Relaxed structures from a DFT study of interstitial H in amorphous In-Ga oxide (In:Ga = 1:5)

They can include metastable forms and reference structures, such as a clean host or a free molecule. Learned potentials proposed many of the starting structures, and made any amorphous part.

A periodic cell (Ga60HIn12O108, charge +1), relaxed in r2SCAN:
181
Lattice="13.0567 0 0 0 13.0567 0 0 0 13.0567" pbc="T T T"
Ga 11.345 1.162 0.038
O 5.055 10.581 0.068
O 12.514 2.575 0.156
O 12.509 10.166 0.183
In 0.948 11.654 0.231
Ga 9.6 5.28 0.455
In 7.096 10.441 0.537
O 1.759 0.565 0.631
O 6.013 5.473 0.639
Ga 6.283 1.255 0.815
O 4.562 0.391 0.864
O 9.821 8.659 0.884
Ga 12.229 4.231 1.016
O 0.121 6.927 1.002
Ga 2.325 4.032 1.305
O 3.113 5.658 1.306
Ga 3.155 9.019 1.547
Ga 9.416 12.144 1.505
O 10.662 0.496 1.602
O 2.312 10.618 1.698
Ga 3.075 1.077 1.778
O 8.615 6.226 1.819
O 4.566 7.811 1.82
O 10.63 4.413 1.904
In 11.382 9.563 1.856
O 7.662 12.143 2.033
O 0.625 4.192 2.122
O 7.318 9.133 2.211
O 3.264 2.825 2.329
Ga 6.88 5.525 2.256
Ga 8.805 7.993 2.295
O 0.115 11.941 2.42
O 6.593 1.597 2.583
Ga 0.51 7.424 2.665
O 10.467 11.209 2.661
Ga 3.423 6.481 2.941
O 2.285 8.008 2.965
Ga 5.827 8.426 3.025
O 7.736 4.073 3.05
O 12.965 9.134 3.068
Ga 1.111 10.588 3.119
Ga 11.647 12.727 3.078
O 5.234 4.601 3.405
O 2.641 0.393 3.486
O 10.135 8.233 3.516
Ga 7.012 13.03 3.472
O 6.632 6.848 3.588
O 12.579 1.321 3.683
In 9.689 4.362 3.688
O 5.377 12.266 3.739
Ga 6.333 3.057 3.783
O 2.437 5.167 3.888
O 4.673 9.531 3.931
Ga 0.648 4.464 4.062
O 12.999 6.364 4.068
Ga 3.472 3.601 4.201
Ga 1.211 1.205 4.407
Ga 4.216 0.454 4.483
O 4.732 2.2 4.612
O 9.702 2.538 4.735
O 1.723 2.932 4.734
O 4.118 7.002 4.681
O 2.001 10.408 4.659
O 10.759 12.965 4.726
O 12.071 3.864 4.862
Ga 5.577 5.785 4.882
Ga 3.07 8.828 4.925
Ga 11.361 1.795 5.022
O 7.601 0.59 5.091
Ga 5.081 10.899 5.144
Ga 10.154 8.718 5.257
O 9.752 5.361 5.518
O 6.892 3.307 5.611
Ga 0.027 7.511 5.561
O 9.283 10.302 5.611
O 4.324 4.566 5.829
O 1.827 7.699 5.786
O 11.948 9.008 5.768
O 1.037 0.16 5.942
Ga 8.32 2.142 5.875
O 6.75 10.879 5.912
Ga 10.039 11.934 6.03
O 4.178 12.488 5.972
Ga 3.011 6.187 6.208
Ga 11.422 4.853 6.31
O 6.664 6.195 6.308
O 3.844 9.915 6.343
O 8.938 7.913 6.499
In 2.251 11.51 6.455
Ga 8.482 6.084 6.649
O 11.549 1.44 6.84
Ga 5.26 3.095 6.759
O 1.681 5.073 6.831
O 12.109 6.514 6.795
Ga 7.887 9.584 6.825
In 6.797 12.731 6.891
O 3.582 2.375 7.283
O 8.861 12.725 7.274
Ga 0.142 0.782 7.433
Ga 12.188 10.017 7.377
O 3.964 6.988 7.53
O 6.322 8.837 7.546
O 11.115 11.488 7.502
O 6.045 1.482 7.562
Ga 2.251 3.552 7.643
Ga 5.737 7.104 7.64
O 0.883 10.351 7.611
O 8.878 2.407 7.653
O 11.36 4.127 7.932
O 0.827 2.438 7.984
H 1.136 5.99 7.95
Ga 10.707 2.482 8.213
O 8.403 5.092 8.214
In 4.588 9.87 8.279
O 5.871 3.996 8.379
O 8.794 10.142 8.445
O 5.57 11.876 8.404
O 2.867 12.258 8.357
In 4.215 0.726 8.498
Ga 12.127 6.986 8.624
O 11.458 8.73 8.564
Ga 7.598 3.34 8.673
O 0.865 6.521 8.795
Ga 9.449 11.856 8.794
O 0.263 12.879 8.962
O 2.59 4.171 9.446
O 5.974 6.797 9.438
Ga 9.777 8.908 9.392
In 1.574 11.131 9.52
O 3.041 9.633 9.649
O 11.629 1.756 9.691
Ga 0.237 2.579 9.717
O 10.959 6.344 9.845
Ga 5.507 5.072 9.858
O 8.349 7.853 9.876
In 8.818 5.838 10.117
Ga 6.271 11.58 10.083
O 7.933 12.261 10.069
O 4.493 1.989 10.234
Ga 1.502 5.471 10.182
O 5.74 9.833 10.2
O 7.599 2.24 10.268
O 10.366 12.279 10.324
Ga 12.121 12.786 10.344
O 9.904 3.902 10.423
O 0.044 4.284 10.457
O 1.596 1.872 10.744
Ga 6.592 8.205 10.689
O 12.936 11.014 10.686
O 7.09 4.792 10.817
Ga 11.432 4.873 10.86
Ga 3.222 3.152 10.964
O 10.388 9.268 11.117
O 5.211 12.718 11.089
Ga 6.062 1.468 11.154
O 0.046 8.029 11.191
O 4.456 4.641 11.305
Ga 8.95 2.775 11.493
In 3.843 9.466 11.542
Ga 12.191 9.551 11.502
Ga 8.863 12.734 11.605
O 5.066 7.78 11.721
O 2.082 6.1 11.752
O 2.658 11.429 11.942
O 12.652 0.213 12.14
O 9.827 1.264 12.068
O 9.15 6.473 12.136
Ga 9.251 8.303 12.229
O 7.551 8.988 12.159
O 7.255 0.539 12.467
Ga 1.043 1.786 12.5
Ga 6.67 4.253 12.531
Ga 1.04 7.417 12.558
Ga 4.231 12.172 12.599
O 5.8 2.626 12.698
O 2.345 3.202 12.723
O 11.369 5.084 12.679
In 4.143 6.277 12.695
O 8.98 11.427 12.925
O 8.472 3.802 12.983
O 2.605 8.421 12.95

A periodic cell (Ga60HIn12O108, charge +1), relaxed in HSE06:
181
Lattice="13.0567 0 0 0 13.0567 0 0 0 13.0567" pbc="T T T"
Ga 11.348 1.133 0.027
O 5.097 10.597 0.048
O 12.509 2.544 0.173
O 12.527 10.203 0.162
In 0.986 11.653 0.263
Ga 9.598 5.277 0.464
In 7.109 10.422 0.539
O 1.758 0.57 0.632
O 6.01 5.475 0.639
Ga 6.284 1.275 0.815
O 4.568 0.407 0.869
O 9.833 8.664 0.884
Ga 12.203 4.183 1.031
O 0.106 6.996 0.99
Ga 2.322 4.048 1.294
O 3.124 5.666 1.291
Ga 3.126 8.996 1.548
Ga 9.414 12.136 1.509
O 10.668 0.476 1.593
O 2.31 10.601 1.719
Ga 3.074 1.093 1.77
O 8.602 6.238 1.804
O 4.553 7.827 1.839
In 11.405 9.567 1.816
O 10.614 4.408 1.921
O 0.618 4.213 2.102
O 7.676 12.132 2.054
O 7.316 9.123 2.208
O 3.252 2.837 2.313
Ga 6.877 5.534 2.256
Ga 8.813 7.997 2.29
O 0.129 11.933 2.438
O 6.607 1.601 2.582
O 10.487 11.194 2.635
Ga 0.495 7.427 2.664
Ga 3.413 6.483 2.937
O 2.267 7.993 2.955
Ga 5.824 8.431 3.031
O 7.728 4.085 3.058
O 12.95 9.137 3.062
Ga 1.109 10.57 3.136
Ga 11.649 12.71 3.072
O 5.232 4.598 3.408
O 2.644 0.41 3.474
O 10.121 8.223 3.523
Ga 7.019 13.035 3.475
O 6.612 6.846 3.587
O 12.574 1.303 3.688
In 9.674 4.34 3.695
Ga 6.324 3.06 3.78
O 5.391 12.269 3.751
O 2.435 5.156 3.863
Ga 0.645 4.461 4.044
O 4.691 9.518 3.976
O 13.008 6.365 4.067
Ga 3.47 3.6 4.19
Ga 1.211 1.205 4.398
Ga 4.216 0.449 4.47
O 4.722 2.196 4.591
O 9.701 2.53 4.743
O 1.718 2.933 4.708
O 4.102 6.992 4.68
O 2.006 10.395 4.669
O 10.753 12.944 4.72
O 12.073 3.866 4.848
Ga 5.567 5.785 4.882
Ga 11.351 1.769 5.013
Ga 3.084 8.83 4.96
O 7.61 0.578 5.099
Ga 5.084 10.905 5.159
Ga 10.146 8.715 5.253
O 9.742 5.349 5.512
O 6.883 3.288 5.606
Ga 0.03 7.5 5.563
O 9.273 10.294 5.614
O 4.328 4.562 5.823
O 1.828 7.696 5.787
O 11.941 8.987 5.774
O 1.047 0.17 5.937
Ga 8.312 2.134 5.874
O 6.742 10.884 5.948
O 4.155 12.475 5.946
Ga 10.033 11.922 6.033
Ga 3.015 6.188 6.215
Ga 11.419 4.846 6.29
O 6.662 6.193 6.307
O 3.842 9.924 6.369
In 2.25 11.517 6.447
O 8.933 7.909 6.494
Ga 8.479 6.083 6.644
O 11.56 1.434 6.825
Ga 5.261 3.098 6.764
O 1.697 5.077 6.842
O 12.113 6.498 6.79
Ga 7.891 9.58 6.836
In 6.805 12.73 6.907
O 3.584 2.394 7.298
O 8.861 12.712 7.282
Ga 0.156 0.794 7.427
Ga 12.182 10.003 7.374
O 6.014 1.46 7.539
O 3.976 6.987 7.522
O 11.105 11.466 7.496
O 8.873 2.404 7.648
Ga 5.743 7.107 7.643
O 6.324 8.837 7.555
O 0.874 10.363 7.592
Ga 2.249 3.559 7.657
O 11.339 4.118 7.905
O 0.823 2.448 7.987
H 1.135 5.992 7.964
Ga 10.713 2.471 8.188
O 8.407 5.105 8.222
In 4.61 9.886 8.287
O 2.845 12.295 8.34
O 5.89 3.984 8.386
O 5.562 11.886 8.417
In 4.206 0.738 8.494
O 8.806 10.131 8.451
Ga 12.117 6.968 8.614
O 11.454 8.712 8.556
Ga 7.625 3.36 8.679
O 0.853 6.508 8.802
Ga 9.451 11.845 8.799
O 0.254 12.889 8.95
O 5.979 6.796 9.439
Ga 9.784 8.901 9.402
O 2.568 4.166 9.46
In 1.567 11.136 9.479
O 11.623 1.763 9.672
Ga 0.226 2.583 9.715
O 3.068 9.692 9.657
O 10.963 6.332 9.846
Ga 5.525 5.071 9.857
O 8.358 7.85 9.896
In 8.824 5.841 10.126
Ga 6.268 11.591 10.092
O 7.935 12.252 10.075
O 4.481 1.98 10.239
Ga 1.486 5.465 10.194
O 5.756 9.84 10.206
O 7.597 2.26 10.271
O 10.366 12.286 10.32
Ga 12.125 12.776 10.336
O 9.894 3.913 10.444
O 0.028 4.284 10.461
O 12.936 11.007 10.636
O 1.579 1.881 10.748
Ga 6.592 8.208 10.698
O 7.096 4.808 10.83
Ga 11.423 4.874 10.88
Ga 3.215 3.151 10.962
O 10.401 9.262 11.12
O 5.232 12.734 11.106
Ga 6.061 1.485 11.156
O 0.056 8.047 11.19
O 4.45 4.647 11.285
Ga 8.948 2.773 11.501
In 3.85 9.484 11.549
Ga 12.207 9.566 11.49
Ga 8.857 12.74 11.605
O 5.051 7.787 11.716
O 2.076 6.108 11.752
O 2.685 11.43 11.989
O 12.656 0.206 12.126
O 9.83 1.262 12.065
O 9.184 6.469 12.136
Ga 9.262 8.295 12.229
O 7.559 8.963 12.175
O 7.268 0.578 12.47
Ga 1.039 1.781 12.499
Ga 6.679 4.261 12.539
Ga 1.045 7.433 12.552
Ga 4.259 12.18 12.611
O 5.802 2.641 12.696
O 2.339 3.202 12.718
O 11.366 5.056 12.7
In 4.143 6.269 12.671
O 2.605 8.441 12.937
O 8.956 11.438 12.928
O 8.472 3.803 12.987

A periodic cell (Ga60HIn12O108, charge +1), relaxed in r2SCAN:
181
Lattice="13.0567 0 0 0 13.0567 0 0 0 13.0567" pbc="T T T"
O 5.2 10.694 0.032
Ga 11.422 1.137 0.064
O 12.466 10.341 0.213
O 12.635 2.506 0.323
Ga 9.618 5.331 0.416
In 1.059 11.586 0.385
O 1.782 0.505 0.551
O 6.056 5.561 0.618
In 7.18 10.456 0.584
Ga 6.341 1.296 0.811
O 4.589 0.471 0.884
Ga 12.169 4.173 0.912
O 12.862 7.534 0.875
O 9.843 8.723 0.904
Ga 2.246 4.076 1.152
O 3.336 5.497 1.275
Ga 9.619 11.934 1.513
O 10.811 0.341 1.591
O 0.619 4.888 1.635
Ga 3.005 8.777 1.586
Ga 3.032 1.059 1.738
O 8.643 6.245 1.825
O 2.251 10.396 1.782
O 10.635 4.46 1.887
O 4.534 7.786 1.861
In 11.618 9.268 1.857
O 7.872 11.987 2.109
Ga 6.887 5.61 2.235
O 7.292 9.055 2.221
O 2.924 2.787 2.29
Ga 0.491 6.723 2.344
Ga 8.834 8.023 2.295
O 6.764 1.525 2.549
O 10.7 11.013 2.649
O 0.295 11.895 2.624
O 2.089 7.583 2.709
O 7.624 4.048 2.878
Ga 3.417 6.293 2.951
Ga 5.808 8.345 3.066
Ga 11.738 12.613 3.122
Ga 1.109 10.386 3.259
O 2.668 0.294 3.414
O 12.998 8.929 3.384
O 5.045 4.535 3.526
Ga 7.129 12.956 3.457
In 9.546 4.337 3.608
O 10.12 8.146 3.565
O 12.637 1.308 3.695
Ga 6.326 3.005 3.729
O 6.538 6.739 3.658
O 5.506 12.135 3.719
O 2.305 4.917 3.773
O 12.917 6.285 4.02
Ga 3.469 3.445 4.073
O 4.756 9.39 4.118
O 4.758 2.04 4.326
Ga 4.271 0.293 4.365
Ga 1.247 1.023 4.395
Ga 0.705 4.655 4.628
O 3.98 6.932 4.626
O 9.677 2.559 4.72
O 2.151 10.199 4.691
O 10.753 12.962 4.691
O 12.103 3.866 4.933
Ga 11.358 1.822 4.974
O 1.924 2.666 5.031
Ga 5.317 5.702 5.006
O 7.599 0.6 5.083
Ga 12.917 7.857 5.085
Ga 3.188 8.622 5.149
Ga 9.985 8.796 5.242
Ga 5.092 10.832 5.195
O 9.576 5.388 5.444
O 6.892 3.418 5.484
O 9.141 10.376 5.617
O 11.749 9.182 5.732
O 1.586 7.775 5.835
O 4.113 12.355 5.874
O 1.03 13.023 5.904
Ga 8.28 2.174 5.956
O 4.091 4.153 5.975
Ga 10.003 11.965 6.014
O 6.666 10.926 6.117
Ga 11.255 5.019 6.199
O 6.404 6.202 6.393
O 8.748 7.948 6.447
O 3.839 9.803 6.495
In 2.237 11.366 6.452
O 1.379 4.864 6.561
Ga 8.274 6.118 6.604
O 12.074 6.659 6.564
O 11.658 1.5 6.774
Ga 2.551 3.127 6.817
Ga 5.411 3.058 6.854
Ga 7.794 9.608 6.92
In 6.827 12.828 6.925
H 0.595 4.645 7.12
Ga 2.026 6.655 7.218
O 8.886 12.8 7.28
Ga 0.187 0.753 7.367
O 6.762 1.804 7.429
O 3.914 1.967 7.35
Ga 12.102 10.028 7.364
O 11.095 11.538 7.496
O 9.176 2.589 7.611
O 3.74 6.856 7.561
O 0.832 10.201 7.579
O 1.132 2.35 7.747
Ga 5.495 7.205 7.691
O 6.196 8.89 7.655
O 11.681 4.277 7.795
Ga 10.955 2.641 8.157
O 8.396 5.132 8.154
O 5.935 4.002 8.425
Ga 12.106 6.972 8.426
In 4.553 10.142 8.403
O 2.983 11.911 8.44
O 11.39 8.717 8.508
O 8.788 10.201 8.469
O 5.608 12.189 8.507
Ga 7.679 3.217 8.591
O 0.892 6.622 8.707
Ga 9.507 11.924 8.784
O 0.394 12.796 8.836
In 3.966 0.591 8.929
O 2.431 4.111 9.428
O 5.876 6.856 9.445
Ga 9.762 8.935 9.393
O 12.006 1.885 9.517
Ga 0.676 2.766 9.497
In 1.469 10.863 9.498
O 3.043 9.506 9.742
O 11.006 6.352 9.753
O 8.324 7.873 9.831
Ga 5.575 5.097 9.857
Ga 1.485 5.537 10.124
In 8.845 5.865 10.053
O 8.011 12.295 10.114
O 4.583 2.114 10.244
O 5.766 9.971 10.223
Ga 6.336 11.704 10.168
Ga 12.232 12.971 10.211
O 7.659 2.269 10.28
O 9.945 3.883 10.288
O 10.442 12.503 10.254
O 0.079 4.309 10.405
O 1.787 1.771 10.619
O 12.874 11.139 10.644
Ga 11.46 4.856 10.745
Ga 6.602 8.277 10.664
Ga 3.247 3.251 10.921
O 7.126 4.883 10.851
O 0.123 8.335 11.075
O 10.373 9.327 11.109
O 5.131 12.827 11.053
Ga 6.121 1.557 11.176
O 4.426 4.744 11.256
Ga 9.027 2.825 11.46
Ga 12.136 9.735 11.529
In 3.899 9.535 11.63
Ga 8.958 12.793 11.624
O 1.941 6.128 11.769
O 5.132 7.866 11.764
O 12.709 0.364 12.013
O 9.876 1.336 12.133
O 9.203 6.527 12.095
O 7.587 9.045 12.141
O 2.738 11.392 12.069
Ga 9.272 8.351 12.249
O 7.242 0.519 12.449
Ga 1.077 1.704 12.355
Ga 0.965 7.565 12.44
O 2.321 3.165 12.624
Ga 6.744 4.327 12.556
O 11.326 5.01 12.573
Ga 4.292 12.23 12.641
O 5.873 2.697 12.721
In 4.138 6.357 12.662
O 8.536 3.845 12.944
O 2.639 8.339 12.902
O 9.07 11.445 12.89

A periodic cell (Ga60HIn12O108, charge +1), relaxed in HSE06:
181
Lattice="13.0567 0 0 0 13.0567 0 0 0 13.0567" pbc="T T T"
O 5.239 10.703 0.016
Ga 11.411 1.132 0.06
O 12.516 10.343 0.2
O 12.616 2.501 0.334
Ga 9.625 5.334 0.4
In 1.101 11.58 0.431
O 1.769 0.514 0.57
O 6.049 5.554 0.612
In 7.206 10.468 0.553
Ga 6.345 1.308 0.822
O 4.593 0.486 0.89
Ga 12.162 4.163 0.926
O 12.867 7.533 0.874
O 9.876 8.726 0.89
Ga 2.26 4.08 1.17
O 3.342 5.511 1.274
Ga 9.61 11.948 1.519
O 10.812 0.338 1.589
O 0.618 4.88 1.629
Ga 2.975 8.761 1.577
Ga 3.033 1.089 1.736
O 8.649 6.287 1.766
In 11.646 9.283 1.827
O 2.254 10.384 1.812
O 10.624 4.463 1.893
O 4.521 7.82 1.857
O 7.874 12.015 2.113
Ga 6.935 5.639 2.187
O 7.311 9.089 2.183
O 2.948 2.807 2.306
Ga 0.476 6.702 2.337
Ga 8.85 8.052 2.277
O 6.781 1.56 2.556
O 10.708 11.009 2.618
O 0.297 11.875 2.645
O 2.068 7.566 2.688
O 7.628 4.105 2.923
Ga 3.39 6.292 2.958
Ga 5.806 8.421 3.007
Ga 11.738 12.597 3.118
Ga 1.111 10.37 3.283
O 2.669 0.31 3.404
O 12.984 8.933 3.381
Ga 7.137 12.983 3.461
In 9.568 4.304 3.621
O 5.054 4.564 3.584
O 6.566 6.807 3.585
O 10.092 8.143 3.575
O 12.624 1.282 3.699
Ga 6.32 3.034 3.742
O 5.522 12.157 3.729
O 2.299 4.915 3.776
O 12.916 6.28 4.016
Ga 3.473 3.466 4.133
O 4.798 9.394 4.154
O 4.758 2.046 4.309
Ga 4.27 0.302 4.353
Ga 1.24 1.014 4.388
Ga 0.703 4.648 4.641
O 3.99 6.951 4.604
O 9.675 2.539 4.722
O 2.158 10.185 4.707
O 10.75 12.932 4.692
O 12.093 3.868 4.915
Ga 5.451 5.861 4.88
Ga 11.345 1.785 4.969
O 1.89 2.655 5.024
O 7.616 0.586 5.1
Ga 12.919 7.849 5.077
Ga 3.204 8.625 5.189
Ga 9.977 8.786 5.248
Ga 5.106 10.852 5.204
O 9.575 5.37 5.443
O 6.88 3.392 5.5
O 9.133 10.36 5.628
O 11.743 9.159 5.734
O 1.585 7.767 5.825
O 4.098 12.352 5.847
O 1.039 13.028 5.908
Ga 8.27 2.167 5.958
O 4 4.058 6.023
Ga 9.995 11.946 6.021
O 6.667 10.934 6.146
Ga 11.261 5.013 6.185
O 6.421 6.208 6.372
In 2.247 11.375 6.447
O 1.349 4.869 6.549
O 8.75 7.938 6.458
O 3.846 9.825 6.508
Ga 8.293 6.11 6.616
O 12.071 6.649 6.563
O 11.663 1.489 6.764
Ga 2.549 3.058 6.816
Ga 5.383 3.039 6.861
Ga 7.791 9.601 6.933
In 6.846 12.824 6.947
H 0.576 4.649 7.11
Ga 2.02 6.63 7.199
O 8.893 12.781 7.295
Ga 0.191 0.756 7.367
O 6.749 1.791 7.439
O 3.915 1.9 7.373
Ga 12.101 10.011 7.357
O 3.73 6.939 7.492
O 11.087 11.512 7.495
O 9.164 2.576 7.61
O 0.826 10.221 7.563
Ga 5.491 7.195 7.682
O 6.192 8.879 7.652
O 1.121 2.355 7.759
O 11.659 4.264 7.777
Ga 10.95 2.629 8.134
O 8.376 5.121 8.159
O 5.921 3.985 8.428
Ga 12.111 6.962 8.42
In 4.552 10.131 8.41
O 2.981 11.915 8.435
O 11.392 8.703 8.503
O 8.796 10.185 8.477
O 5.611 12.173 8.513
Ga 7.663 3.198 8.586
O 0.898 6.614 8.699
Ga 9.515 11.903 8.791
O 0.387 12.806 8.837
In 3.99 0.564 8.942
O 5.852 6.843 9.436
Ga 9.768 8.916 9.395
O 11.993 1.888 9.5
Ga 0.656 2.77 9.507
O 2.426 4.112 9.455
In 1.462 10.875 9.469
O 11.001 6.339 9.735
O 8.322 7.859 9.829
O 3.048 9.552 9.764
Ga 5.575 5.085 9.856
In 8.844 5.856 10.046
Ga 1.477 5.536 10.125
O 8.013 12.278 10.122
O 5.772 9.959 10.22
Ga 6.34 11.69 10.169
Ga 12.23 12.972 10.213
O 4.556 2.082 10.277
O 7.644 2.276 10.288
O 9.935 3.896 10.315
O 10.44 12.505 10.254
O 0.062 4.323 10.394
O 1.754 1.793 10.643
O 12.879 11.135 10.62
Ga 6.6 8.268 10.666
Ga 11.45 4.866 10.756
Ga 3.231 3.242 10.934
O 7.123 4.893 10.851
O 0.102 8.319 11.079
O 10.383 9.324 11.105
O 5.15 12.816 11.059
Ga 6.114 1.555 11.188
O 4.43 4.734 11.258
Ga 9.014 2.829 11.464
Ga 12.15 9.742 11.519
In 3.905 9.544 11.64
Ga 8.954 12.799 11.621
O 1.946 6.142 11.759
O 5.117 7.863 11.758
O 12.693 0.378 12.005
O 9.863 1.339 12.134
O 9.235 6.524 12.071
O 7.599 9.024 12.14
O 2.769 11.392 12.128
Ga 9.287 8.342 12.242
Ga 1.061 1.707 12.373
Ga 0.962 7.568 12.435
O 7.239 0.531 12.459
Ga 6.735 4.328 12.546
O 2.319 3.163 12.646
O 11.332 5.004 12.585
In 4.126 6.348 12.641
O 5.881 2.699 12.726
Ga 4.324 12.235 12.657
O 8.528 3.856 12.944
O 2.624 8.36 12.89
O 9.06 11.46 12.895

A periodic cell (Ga60HIn12O108, charge -1), relaxed in r2SCAN:
181
Lattice="13.0567 0 0 0 13.0567 0 0 0 13.0567" pbc="T T T"
Ga 11.405 1.032 0.057
O 5.147 10.617 0.068
O 12.494 10.244 0.157
O 12.614 2.416 0.26
Ga 9.619 5.256 0.375
In 1.028 11.568 0.442
O 6.139 5.585 0.545
O 1.812 0.494 0.617
In 7.127 10.348 0.592
Ga 6.301 1.296 0.78
Ga 12.189 4.09 0.834
O 4.598 0.401 0.941
O 12.757 7.424 0.929
O 9.912 8.67 0.927
Ga 2.355 3.992 1.182
O 3.506 5.37 1.21
O 0.664 4.76 1.525
O 10.754 0.288 1.594
Ga 9.568 11.854 1.575
Ga 2.991 8.889 1.679
Ga 3.065 0.986 1.844
O 10.692 4.386 1.837
O 8.721 6.135 1.839
O 2.276 10.557 1.831
O 4.552 7.88 1.885
In 11.739 9.256 1.902
Ga 6.875 5.443 2.203
O 7.347 8.953 2.178
O 7.817 11.898 2.184
O 3.01 2.728 2.339
Ga 0.444 6.488 2.314
O 2.027 7.367 2.331
Ga 8.895 7.931 2.291
O 6.682 1.466 2.544
O 0.242 11.885 2.533
O 10.698 10.96 2.674
O 7.75 3.927 2.834
Ga 3.45 6.3 2.814
Ga 5.891 8.243 3.105
Ga 11.736 12.601 3.134
O 5.248 4.494 3.309
O 0.095 9.063 3.455
Ga 1.288 10.629 3.526
Ga 7.07 12.924 3.473
O 2.716 0.326 3.586
In 9.606 4.479 3.565
O 2.365 4.945 3.639
O 6.727 6.648 3.603
O 10.162 8.069 3.588
O 12.673 1.31 3.698
Ga 6.376 2.981 3.703
H 2.131 8.465 3.694
O 2.804 9.161 3.833
O 5.402 12.122 3.801
O 12.995 6.245 4.064
Ga 3.515 3.533 4.155
O 4.8 2.126 4.43
O 4.149 6.852 4.427
Ga 1.283 1.205 4.47
Ga 4.303 0.394 4.578
O 9.801 2.632 4.617
O 5.404 9.135 4.593
O 10.778 12.975 4.709
Ga 0.908 4.6 4.809
Ga 5.494 5.665 4.878
O 7.666 0.633 5.043
Ga 11.459 1.905 4.98
O 1.881 2.861 4.999
O 12.223 3.848 5.05
Ga 12.971 7.893 5.028
Ga 9.997 8.767 5.245
Ga 5.267 10.85 5.229
Ga 3.627 8.411 5.38
O 6.976 3.371 5.484
O 9.654 5.404 5.456
O 9.206 10.37 5.624
Ga 8.415 2.221 5.753
O 4.367 4.403 5.752
O 1.595 7.945 5.823
O 11.743 9.126 5.757
O 1.109 0.222 6.025
Ga 10.003 11.994 6.035
O 6.816 11.039 6.142
In 1.844 11.232 6.074
O 3.775 10.156 6.247
O 4.645 12.816 6.22
Ga 11.354 4.992 6.263
O 6.485 6.295 6.332
O 1.648 5.032 6.548
O 8.779 7.96 6.489
Ga 8.332 6.114 6.607
O 12.141 6.63 6.624
Ga 5.302 3.154 6.747
O 11.554 1.482 6.803
Ga 7.814 9.645 6.908
In 6.805 12.94 6.92
Ga 1.988 6.76 7.145
O 3.764 7.412 7.094
O 3.647 2.362 7.287
O 8.866 12.789 7.321
Ga 0.133 0.839 7.425
Ga 12.022 10.004 7.382
O 8.951 2.472 7.542
Ga 2.29 3.559 7.473
O 11.071 11.546 7.535
O 6.322 1.779 7.623
Ga 5.553 7.29 7.588
O 6.143 9.012 7.597
O 0.743 10.242 7.572
O 0.85 2.506 7.913
O 11.362 4.242 7.896
Ga 10.729 2.579 8.146
O 8.333 5.081 8.132
O 2.91 11.993 8.169
O 5.825 4.113 8.339
In 4.463 10.284 8.281
In 4.098 0.643 8.357
Ga 12.138 7.002 8.449
Ga 7.477 3.175 8.52
O 11.351 8.709 8.54
O 8.77 10.164 8.495
O 5.619 12.143 8.562
O 0.963 6.752 8.733
Ga 9.445 11.884 8.821
O 0.337 12.926 8.939
O 2.57 4.292 9.287
O 5.643 6.905 9.359
Ga 9.704 8.866 9.41
In 1.492 11.052 9.385
O 11.667 1.822 9.608
Ga 0.259 2.661 9.637
O 10.962 6.381 9.723
O 3.008 9.624 9.657
Ga 5.477 5.135 9.805
O 8.216 7.812 9.752
In 8.792 5.817 10.024
O 4.461 1.977 10.125
Ga 1.479 5.587 10.1
O 7.967 12.274 10.149
O 7.558 2.298 10.248
O 5.697 9.941 10.218
Ga 6.288 11.663 10.215
O 9.875 3.888 10.304
O 0.051 4.371 10.343
O 10.383 12.346 10.335
Ga 12.15 12.802 10.288
O 12.832 10.994 10.509
O 1.604 1.913 10.638
Ga 6.542 8.275 10.638
Ga 11.402 4.885 10.692
Ga 3.199 3.178 10.833
O 7.023 4.959 10.807
Ga 6.015 1.52 11.118
O 0.026 8.129 11.137
O 10.339 9.257 11.112
O 4.376 4.679 11.212
O 5.216 12.793 11.21
Ga 8.983 2.748 11.427
Ga 12.139 9.621 11.485
In 3.816 9.531 11.578
O 5.064 7.853 11.724
Ga 8.893 12.75 11.681
O 1.965 6.142 11.762
O 12.723 0.221 12.054
O 9.894 1.285 12.086
O 9.204 6.482 12.071
O 7.58 8.973 12.121
O 2.703 11.407 12.051
Ga 9.279 8.3 12.299
Ga 1.11 1.671 12.42
O 7.317 0.631 12.46
Ga 6.695 4.292 12.482
O 11.317 4.937 12.523
Ga 0.955 7.545 12.546
O 2.386 3.11 12.628
In 4.112 6.326 12.602
O 5.781 2.675 12.669
Ga 4.259 12.177 12.694
O 8.487 3.803 12.884
O 2.577 8.443 12.941
O 8.986 11.394 12.947
